Relaxed structures: P-43m Cu3VSe4(110) on Pnma LaFeO3(100)

1 cell of Cu3VSe4(110) on 1 of LaFeO3(100), with [001] along [001]; the film is strained by −0.2% and −0.3% in the plane and +0.2% along its normal. The learned potential PET-MAD placed the film on the substrate, for up to three pairs of terminations. DFT then relaxed up to 6 Å on each side of the interface, with the rest of the substrate held and the rest of the film rigid, and the same atoms of each slab alone.

The interface (18 Cu, 14 Fe, 14 La, 42 O, 24 Se and 6 V atoms), relaxed in r2SCAN+rVV10:
118
Lattice="5.5332 0 0 0 7.8196 0 0 0 57.6" pbc="T T F"
O 3.807 0.089 7.134
O 3.803 3.819 7.133
O 0.402 1.957 8.004
La 2.934 5.866 7.964
Fe 5.383 0.086 8.178
La 2.817 1.957 8.186
Fe 5.381 3.827 8.177
O 5.338 5.861 8.17
O 1.54 4.141 9.204
O 1.538 7.588 9.2
O 4.352 0.262 9.772
O 4.351 3.643 9.771
La 0.08 5.864 10.654
Fe 2.748 0.021 10.834
O 2.384 1.955 10.796
Fe 2.749 3.89 10.834
O 3.104 5.865 10.822
La 5.513 1.955 11.038
O 1.223 4.206 12.057
O 1.223 7.522 12.058
O 3.972 0.311 12.398
O 3.972 3.599 12.398
La 2.731 5.865 13.436
O 0.413 1.955 13.524
Fe 0 0 13.602
Fe 0 3.91 13.602
O 5.12 5.865 13.679
La 2.802 1.955 13.767
O 1.561 4.221 14.805
O 1.561 7.508 14.805
O 4.328 0.311 15.17
O 4.328 3.599 15.17
La 0.035 5.865 16.208
O 2.353 1.955 16.296
Fe 2.767 0 16.373
Fe 2.767 3.91 16.373
La 5.498 1.955 16.539
O 3.18 5.865 16.451
O 1.206 4.221 17.577
O 1.206 7.508 17.577
O 3.972 0.311 17.942
O 3.972 3.599 17.942
La 2.731 5.865 18.98
Fe 0 0 19.145
O 0.413 1.955 19.067
Fe 0 3.91 19.145
O 5.12 5.865 19.223
La 2.802 1.955 19.311
O 1.561 4.221 20.349
O 1.561 7.508 20.349
O 4.325 0.282 20.748
O 4.332 3.624 20.765
La 0.017 5.868 21.71
O 2.37 1.958 21.768
Fe 2.754 0.035 21.943
Fe 2.76 3.872 21.945
O 3.127 5.861 22.018
La 5.473 1.937 22.118
O 1.129 4.117 23.003
O 1.097 7.617 22.974
O 3.833 0.371 23.662
O 3.808 3.546 23.737
O 5.126 5.854 24.37
La 2.737 5.873 24.46
O 0.336 1.972 24.607
Fe 0.051 3.967 24.558
Fe 0.053 7.76 24.603
La 2.592 1.889 25.179
O 1.653 7.589 25.63
O 1.462 4.276 25.814
Cu 0.748 5.718 26.947
Se 4.424 7.339 27.062
Se 1.555 1.684 28.702
V 0.308 7.555 28.902
Cu 3.042 7.672 28.985
Se 1.72 5.691 29.05
Cu 0.378 1.778 30.779
Se 4.505 7.67 30.847
Se 4.485 3.69 30.886
Cu 0.252 5.675 30.914
Se 1.668 1.767 32.806
V 0.311 3.683 32.806
Cu 3.083 3.68 32.806
Se 1.673 5.596 32.806
Se 4.49 3.683 34.729
Cu 0.319 1.728 34.773
Cu 0.318 5.638 34.77
Se 4.49 7.593 34.813
Se 1.673 1.687 36.737
Se 1.668 5.677 36.736
V 0.311 7.593 36.737
Cu 3.083 7.59 36.737
Cu 0.318 1.729 38.701
Se 4.49 3.683 38.744
Cu 0.319 5.638 38.704
Se 4.49 7.593 38.66
Se 1.668 1.767 40.667
V 0.311 3.683 40.668
Cu 3.083 3.68 40.668
Se 1.673 5.596 40.668
Cu 0.319 1.728 42.635
Se 4.49 3.683 42.591
Cu 0.318 5.638 42.631
Se 4.49 7.593 42.675
Se 1.673 1.687 44.599
Se 1.668 5.677 44.598
V 0.311 7.593 44.599
Cu 3.083 7.59 44.599
Se 4.494 7.591 46.517
Cu 0.299 1.742 46.552
Se 4.5 3.718 46.619
Cu 0.368 5.657 46.592
Se 1.714 1.71 48.472
V 0.332 3.708 48.528
Cu 3.09 3.685 48.556
Se 1.628 5.579 48.61
Cu 0.011 1.679 50.003
Se 4.519 3.66 50.467

The strained slab of P-43m Cu3VSe4(110) alone (18 Cu, 24 Se and 6 V atoms), relaxed in r2SCAN+rVV10:
48
Lattice="5.5332 0 0 0 7.8196 0 0 0 38.4" pbc="T T F"
Se 4.495 7.587 7.446
Cu 0.13 5.666 7.778
Se 1.612 1.65 9.303
Se 1.69 5.607 9.443
V 0.302 7.596 9.386
Cu 3.071 7.581 9.358
Cu 0.345 1.725 11.314
Se 4.47 7.61 11.303
Se 4.484 3.67 11.387
Cu 0.281 5.649 11.366
Se 1.659 1.756 13.305
V 0.303 3.672 13.305
Cu 3.074 3.67 13.305
Se 1.665 5.586 13.306
Se 4.481 3.672 15.229
Cu 0.311 1.718 15.272
Cu 0.31 5.628 15.269
Se 4.481 7.583 15.313
Se 1.665 1.676 17.236
Se 1.659 5.666 17.236
V 0.303 7.582 17.236
Cu 3.074 7.579 17.236
Cu 0.31 1.718 19.2
Se 4.481 3.673 19.244
Cu 0.311 5.628 19.203
Se 4.481 7.582 19.159
Se 1.659 1.756 21.167
V 0.303 3.672 21.167
Cu 3.074 3.67 21.167
Se 1.665 5.586 21.167
Cu 0.311 1.718 23.134
Se 4.481 3.672 23.09
Cu 0.31 5.628 23.131
Se 4.481 7.583 23.175
Se 1.665 1.676 25.098
Se 1.659 5.666 25.098
V 0.303 7.582 25.098
Cu 3.074 7.579 25.098
Se 4.485 7.581 27.017
Cu 0.29 1.732 27.051
Se 4.491 3.708 27.119
Cu 0.36 5.646 27.091
Se 1.705 1.699 28.971
V 0.324 3.697 29.028
Cu 3.082 3.674 29.056
Se 1.619 5.569 29.109
Cu 0.003 1.668 30.502
Se 4.51 3.65 30.966

The interface (18 Cu, 14 Fe, 14 La, 42 O, 24 Se and 6 V atoms), relaxed in r2SCAN+rVV10:
118
Lattice="5.5332 0 0 0 7.8196 0 0 0 57.6" pbc="T T F"
O 2.05 3.878 7.225
O 3.826 0.021 7.282
O 0.181 1.993 8.217
Fe 0.411 3.865 8.173
O 5.289 5.624 8.172
Fe 5.365 0.057 8.294
La 2.816 1.887 8.335
La 2.92 5.769 8.252
O 1.488 7.561 9.169
O 4.061 3.632 9.684
O 1.283 4.092 9.814
O 4.355 0.176 9.928
O 2.352 1.876 10.942
La 0.024 5.834 10.866
Fe 2.728 3.854 11.038
O 3.069 5.876 10.997
Fe 2.776 0.005 11.064
La 5.479 2.037 11.085
O 1.2 7.496 12.19
O 1.254 4.212 12.333
O 3.972 0.311 12.563
O 3.972 3.599 12.563
La 2.731 5.865 13.601
O 0.413 1.955 13.689
Fe 0 0 13.767
Fe 0 3.91 13.767
O 5.12 5.865 13.845
La 2.802 1.955 13.933
O 1.561 4.221 14.97
O 1.561 7.508 14.97
O 4.328 0.311 15.335
O 4.328 3.599 15.335
La 0.035 5.865 16.373
Fe 2.767 0 16.539
O 2.353 1.955 16.461
Fe 2.767 3.91 16.539
O 3.18 5.865 16.616
La 5.498 1.955 16.704
O 1.206 4.221 17.742
O 1.206 7.508 17.742
O 3.972 0.311 18.107
O 3.972 3.599 18.107
La 2.731 5.865 19.145
O 0.413 1.955 19.233
Fe 0 0 19.311
Fe 0 3.91 19.311
O 5.12 5.865 19.388
La 2.802 1.955 19.476
O 1.561 4.221 20.514
O 1.561 7.508 20.514
O 4.269 3.59 20.737
O 4.34 0.291 20.91
O 2.416 1.975 22.04
La 0.04 5.812 21.98
Fe 2.782 0.004 22.076
La 0.001 1.961 22.143
Fe 2.812 3.95 22.052
O 3.161 5.903 22.155
O 4.298 3.676 23.241
O 1.153 7.637 23.157
O 1.507 4.151 23.567
O 3.87 0.3 23.823
O 5.221 5.925 24.612
Fe 0.101 0.021 24.726
O 0.258 2 24.728
Fe 5.335 3.946 24.818
La 2.797 5.914 24.758
La 2.662 2.085 24.854
O 3.713 3.899 25.75
O 1.586 7.664 25.947
Se 1.222 4.309 27.088
Cu 0.556 6.638 27.192
Se 4.184 6.669 28.605
Se 4.038 2.796 28.882
V 5.378 4.639 28.882
Cu 2.675 4.74 28.932
Cu 5.341 6.698 30.724
Se 1.206 0.801 30.809
Cu 5.397 2.76 30.809
Se 1.198 4.751 30.807
Cu 2.606 0.791 32.729
V 5.377 0.788 32.729
Se 4.021 2.704 32.729
Se 4.015 6.694 32.729
Se 1.198 0.788 34.652
Cu 5.369 2.743 34.696
Se 1.198 4.697 34.737
Cu 5.37 6.652 34.693
Se 4.015 2.784 36.66
Cu 2.606 4.701 36.66
V 5.377 4.698 36.66
Se 4.021 6.614 36.66
Cu 5.37 2.742 38.624
Se 1.198 4.698 38.583
Cu 5.369 6.652 38.627
Se 1.198 0.788 38.668
Cu 2.606 0.791 40.591
V 5.377 0.788 40.591
Se 4.021 2.704 40.591
Se 4.015 6.694 40.591
Se 1.198 0.788 42.514
Cu 5.369 2.743 42.558
Se 1.198 4.697 42.599
Cu 5.37 6.652 42.555
Se 4.015 2.784 44.522
Cu 2.606 4.701 44.522
V 5.377 4.698 44.522
Se 4.021 6.614 44.522
Se 1.195 4.699 46.441
Se 1.189 0.753 46.543
Cu 5.389 2.729 46.475
Cu 5.32 6.634 46.515
Se 3.975 2.761 48.395
Cu 2.598 0.786 48.48
V 5.356 0.763 48.452
Se 4.06 6.711 48.533
Cu 0.144 2.792 49.926
Se 1.169 0.811 50.39
